Relaxed structures: Pnma Sb2S3(101) on I-42d CuGaSe2(110)

2 cells of Sb2S3(101) on 3 of CuGaSe2(110), with [010] along [1-10]; the film is strained by +3.3% and +3.0% in the plane and −2.0% along its normal. The learned potential PET-MAD placed the film on the substrate, for up to three pairs of terminations. DFT then relaxed up to 6 Å on each side of the interface, with the rest of the substrate held and the rest of the film rigid, and the same atoms of each slab alone.

The interface (36 Cu, 36 Ga, 72 S, 48 Sb and 72 Se atoms), relaxed in r2SCAN+rVV10:
264
Lattice="4.6083 6.4309 0 -15.7654 6.4309 0 0 0 61.44" pbc="T T F"
Se -3.401 2.473 6.633
Se -12.375 8.904 6.633
Se -5.584 8.904 6.633
Se -7.937 5.7 6.974
Se -1.146 5.7 6.974
Se -10.12 12.131 6.974
Cu -8.285 3.41 7.578
Cu -1.493 3.41 7.578
Ga -12.689 6.819 7.553
Ga -5.898 6.819 7.553
Ga 0.893 6.818 7.553
Cu -10.468 9.84 7.578
Cu -4.291 3.028 8.774
Cu -13.265 9.459 8.774
Cu -6.474 9.459 8.774
Se 0.098 2.422 8.987
Se -11.276 5.522 8.982
Se -4.485 5.522 8.982
Se 2.306 5.522 8.982
Ga -9.042 6.434 8.972
Ga -2.25 6.434 8.972
Ga 4.541 6.434 8.972
Se -8.877 8.853 8.987
Se -2.086 8.853 8.987
Se -3.354 2.401 10.918
Ga -7.858 3.226 10.942
Ga -1.067 3.226 10.942
Cu -12.377 6.423 10.928
Cu -5.586 6.423 10.928
Cu 1.205 6.423 10.928
Se -12.328 8.832 10.918
Se -5.537 8.832 10.918
Ga -10.041 9.657 10.942
Se -7.863 5.647 10.962
Se -1.071 5.647 10.962
Se -10.045 12.078 10.962
Cu 0 0 12.921
Se 0.021 2.399 12.936
Ga -4.487 3.215 12.921
Ga 2.304 3.215 12.921
Se -11.239 5.639 12.906
Se -4.448 5.639 12.906
Se 2.343 5.639 12.906
Cu -8.974 6.431 12.921
Cu -2.183 6.431 12.921
Se -8.953 8.83 12.936
Se -2.161 8.83 12.936
Ga -6.67 9.646 12.921
Se -3.356 2.424 14.914
Cu -7.883 3.215 14.899
Cu -1.091 3.215 14.899
Se -7.861 5.615 14.883
Se -1.07 5.615 14.883
Ga -12.37 6.431 14.899
Ga -5.579 6.431 14.899
Ga 1.213 6.431 14.899
Se -12.331 8.855 14.914
Se -5.539 8.855 14.914
Cu -10.066 9.646 14.899
Se -10.044 12.045 14.883
Ga 0 0 16.877
Se 0.039 2.424 16.861
Cu -4.487 3.215 16.877
Cu 2.304 3.215 16.877
Se -11.257 5.615 16.892
Se -4.466 5.615 16.892
Se 2.326 5.615 16.892
Ga -8.974 6.431 16.877
Ga -2.183 6.431 16.877
Se -8.935 8.855 16.861
Se -2.144 8.855 16.861
Cu -6.67 9.646 16.877
Se -3.374 2.399 18.839
Se -12.348 8.83 18.839
Se -5.557 8.83 18.839
Ga -7.883 3.215 18.855
Ga -1.091 3.215 18.855
Se -7.843 5.639 18.87
Se -1.052 5.639 18.87
Cu -12.37 6.431 18.855
Cu -5.579 6.431 18.855
Cu 1.213 6.431 18.855
Ga -10.066 9.646 18.855
Se -10.026 12.07 18.87
Cu 0 0 20.833
Se 0.021 2.399 20.848
Ga -4.487 3.215 20.833
Ga 2.304 3.215 20.833
Se -11.239 5.639 20.817
Se -4.448 5.639 20.817
Se 2.343 5.639 20.817
Cu -8.974 6.431 20.833
Cu -2.183 6.431 20.833
Se -8.953 8.83 20.848
Se -2.161 8.83 20.848
Ga -6.67 9.646 20.833
Se -3.356 2.424 22.826
Cu -7.883 3.215 22.81
Cu -1.091 3.215 22.81
Se -7.861 5.615 22.795
Se -1.07 5.615 22.795
Ga -12.37 6.431 22.81
Ga -5.579 6.431 22.81
Ga 1.213 6.431 22.81
Se -12.331 8.855 22.826
Se -5.539 8.855 22.826
Cu -10.066 9.646 22.81
Se -10.044 12.045 22.795
Se -2.133 8.855 24.732
Ga 0.008 0.021 24.772
Se 0.02 2.438 24.784
Cu -4.469 3.186 24.816
Cu 2.29 3.207 24.801
Se -11.264 5.64 24.829
Se -4.437 5.59 24.773
Se 2.342 5.612 24.832
Ga -2.152 6.43 24.81
Ga -8.978 6.453 24.768
Se -8.957 8.878 24.779
Cu -6.693 9.666 24.777
Ga -7.862 3.237 26.718
Se -7.846 5.673 26.745
Cu -5.558 6.382 26.705
Se -5.544 8.806 26.702
Se -3.407 2.276 26.757
Ga -1.184 3.192 26.783
Se -0.994 5.615 26.785
Se -12.365 8.751 26.755
Ga -10.121 9.659 26.777
Se -9.978 12.082 26.756
Cu 1.372 6.247 27.002
Cu -12.227 6.282 26.976
Cu -0.366 0.203 28.216
Ga 1.984 3.629 28.173
Ga -6.934 10.027 28.178
Cu -9.372 6.639 28.252
Ga -4.624 3.418 28.552
Se -4.537 5.733 28.704
Cu -2.276 6.459 28.665
Se -2.225 8.884 28.696
Se -0.022 2.479 28.799
Se -8.99 8.928 28.799
Se -11.313 5.711 29.113
Se 2.343 5.698 29.136
S -3.438 2.498 30.481
S -1.157 5.739 30.511
S -4.555 5.744 31.908
S -2.207 8.947 31.928
Sb -2.533 4.333 32.114
Sb -0.234 7.467 32.127
S -7.362 7.762 32.247
S -9.644 4.535 32.406
Sb -9.787 7.06 32.419
Sb -7.509 10.315 32.485
Sb -6.301 4.579 33.535
S -12.989 6.873 33.455
Sb -4.003 7.787 33.54
S -10.635 10.161 33.45
Sb -11.049 12.816 33.902
Sb 2.214 3.306 34.003
S -4.437 3.244 34.448
S -2.121 6.437 34.403
S -0.215 2.657 34.703
S 2.09 5.824 34.71
S -9.684 7.019 34.915
S -7.353 10.168 34.968
S -7.801 3.2 35.523
S -5.484 6.437 35.521
Sb -12.247 6.414 35.743
Sb -9.832 9.56 35.69
S -12.698 9.119 36.209
S -10.37 12.374 36.201
Sb -3.622 5.073 36.383
Sb -1.318 8.305 36.399
Sb -0.015 2.495 37.232
Sb 2.289 5.71 37.232
S -2.494 1.829 37.311
S -0.19 5.045 37.311
Sb -7.465 5.416 37.665
Sb -5.16 8.631 37.665
S -5.427 3.951 38.017
S -3.123 7.166 38.017
S -10.078 7.276 38.368
S -7.774 10.491 38.368
S -8.732 3.894 39.274
S -6.427 7.11 39.274
S -13.387 7.227 39.638
S -11.083 10.443 39.638
Sb -11.351 5.763 39.981
Sb -9.047 8.978 39.981
S -0.553 2.913 40.313
S 1.751 6.129 40.313
Sb -3.031 2.248 40.399
Sb -0.726 5.464 40.399
Sb -12.888 9.259 41.295
Sb -10.584 12.475 41.295
S -3.792 5.21 41.36
S -1.487 8.425 41.36
Sb -6.573 4.777 41.843
Sb -4.269 7.992 41.843
S -11.019 7.95 42.214
S -8.715 11.165 42.214
S -9.115 4.154 42.586
S -6.811 7.369 42.586
S -2.831 2.101 42.901
S -0.527 5.316 42.901
S -14.393 7.957 43.282
S -12.089 11.172 43.282
Sb -3.058 4.709 43.647
Sb -0.754 7.925 43.647
S -5.849 4.261 44.127
S -3.545 7.476 44.127
Sb -12.521 6.657 44.213
Sb -10.217 9.872 44.213
Sb -8.918 4.008 45.086
Sb -6.613 7.223 45.086
S -9.093 6.558 45.165
S -6.788 9.773 45.165
Sb -0.601 0.498 45.52
Sb 1.703 3.713 45.52
S -12.025 8.679 45.871
S -9.721 11.895 45.871
S -3.215 2.358 46.223
S -0.91 5.573 46.223
S 0.436 2.192 47.128
S 2.74 5.407 47.128
S -4.219 5.525 47.492
S -1.915 8.74 47.492
Sb -2.184 4.06 47.836
Sb 0.12 7.276 47.836
S -9.455 4.426 48.167
S -7.151 7.641 48.167
Sb -9.629 6.976 48.253
Sb -7.325 10.192 48.253
Sb -5.981 4.365 49.151
S -12.676 6.728 49.237
Sb -3.677 7.58 49.151
S -10.372 9.944 49.237
Sb -13.141 9.499 49.697
Sb -10.837 12.715 49.697
S -4.121 3.02 50.018
S -1.817 6.236 50.018
S 0.077 2.453 50.448
S 2.381 5.669 50.448
S -9.432 6.84 50.781
S -7.128 10.055 50.781
S -5.186 6.218 51.07
S -2.882 9.433 51.07
Sb -11.933 6.212 51.506
Sb -9.629 9.428 51.506
S -12.412 8.97 51.973
S -10.108 12.185 51.973
Sb -3.367 4.912 52.068
Sb -1.063 8.127 52.068
Sb 0.222 2.348 52.906
Sb 2.526 5.563 52.906
S -2.209 1.653 53.148
S 0.095 4.868 53.148
Sb -7.193 5.225 53.348
Sb -4.889 8.44 53.348
S -5.173 3.774 53.698
S -2.869 6.99 53.698
S -8.653 3.841 54.869
S -6.349 7.056 54.869

The strained slab of Pnma Sb2S3(101) alone (72 S and 48 Sb atoms), relaxed in r2SCAN+rVV10:
120
Lattice="4.6083 6.4309 0 -15.7654 6.4309 0 0 0 38.4" pbc="T T F"
S -3.254 2.402 7.036
S -0.95 5.618 7.037
S -4.418 5.672 8.231
S -2.114 8.887 8.231
Sb -2.396 4.22 8.567
Sb -0.092 7.436 8.567
S -9.686 4.567 8.802
S -7.382 7.781 8.799
Sb -9.817 7.093 9.023
Sb -7.515 10.309 9.025
Sb -6.22 4.535 9.859
Sb -3.919 7.752 9.859
S -12.948 6.899 9.971
S -10.641 10.12 9.972
Sb -15.722 6.45 10.433
Sb -13.43 9.671 10.437
S -4.407 3.23 10.869
S -2.105 6.447 10.868
S -0.176 2.617 11.153
S 2.128 5.829 11.153
S -9.672 6.989 11.486
S -7.365 10.203 11.487
S -7.781 3.213 11.896
S -5.476 6.429 11.896
Sb -12.214 6.379 12.249
Sb -9.907 9.593 12.249
S -12.683 9.143 12.7
S -10.379 12.36 12.701
Sb -3.621 5.093 12.794
Sb -1.317 8.309 12.795
Sb 0.012 2.484 13.675
Sb 2.317 5.7 13.675
S -2.467 1.819 13.754
S -0.163 5.034 13.754
Sb -7.437 5.405 14.109
Sb -5.133 8.62 14.109
S -5.4 3.941 14.46
S -3.095 7.156 14.46
S -10.05 7.265 14.812
S -7.746 10.481 14.812
S -8.704 3.884 15.717
S -6.4 7.099 15.717
S -13.359 7.217 16.081
S -11.055 10.432 16.081
Sb -11.323 5.752 16.425
Sb -9.019 8.968 16.425
Sb -3.003 2.238 16.843
S -0.525 2.903 16.756
Sb -0.699 5.453 16.843
S 1.779 6.118 16.756
Sb -12.861 9.249 17.739
Sb -10.557 12.464 17.739
S -3.764 5.199 17.804
S -1.46 8.414 17.804
Sb -6.545 4.766 18.287
Sb -4.241 7.982 18.287
S -10.991 7.939 18.657
S -8.687 11.155 18.657
S -9.088 4.143 19.029
S -6.783 7.358 19.029
S -2.804 2.09 19.344
S -0.499 5.305 19.344
S -14.365 7.946 19.726
S -12.061 11.161 19.726
Sb -3.031 4.699 20.09
Sb -0.727 7.914 20.09
S -5.822 4.25 20.571
S -3.517 7.466 20.571
Sb -12.494 6.646 20.657
Sb -10.19 9.861 20.657
Sb -8.89 3.997 21.529
Sb -6.586 7.212 21.529
S -9.065 6.547 21.608
S -6.761 9.762 21.608
Sb -0.574 0.487 21.963
Sb 1.73 3.702 21.963
S -11.998 8.669 22.314
S -9.694 11.884 22.314
S -3.187 2.347 22.666
S -0.883 5.563 22.666
S 0.463 2.181 23.572
S 2.768 5.396 23.572
S -4.192 5.514 23.935
S -1.888 8.729 23.935
Sb -2.156 4.05 24.279
Sb 0.148 7.265 24.279
S -9.427 4.415 24.61
S -7.123 7.631 24.61
Sb -9.601 6.966 24.697
Sb -7.297 10.181 24.697
Sb -5.953 4.354 25.594
Sb -3.649 7.569 25.594
S -12.648 6.718 25.68
S -10.344 9.933 25.68
Sb -13.113 9.489 26.14
Sb -10.809 12.704 26.14
S -4.093 3.01 26.461
S -1.789 6.225 26.461
S 0.105 2.443 26.892
S 2.409 5.658 26.892
S -9.404 6.829 27.224
S -7.1 10.045 27.224
S -5.158 6.207 27.514
S -2.854 9.423 27.514
Sb -11.905 6.202 27.95
Sb -9.601 9.417 27.95
S -12.384 8.959 28.416
S -10.08 12.175 28.416
Sb -3.339 4.901 28.512
Sb -1.035 8.117 28.512
Sb 0.25 2.337 29.349
Sb 2.554 5.553 29.349
S -2.182 1.642 29.592
S 0.123 4.858 29.592
Sb -7.165 5.214 29.792
Sb -4.861 8.43 29.792
S -5.145 3.764 30.141
S -2.841 6.979 30.141
S -8.625 3.83 31.312
S -6.321 7.045 31.312
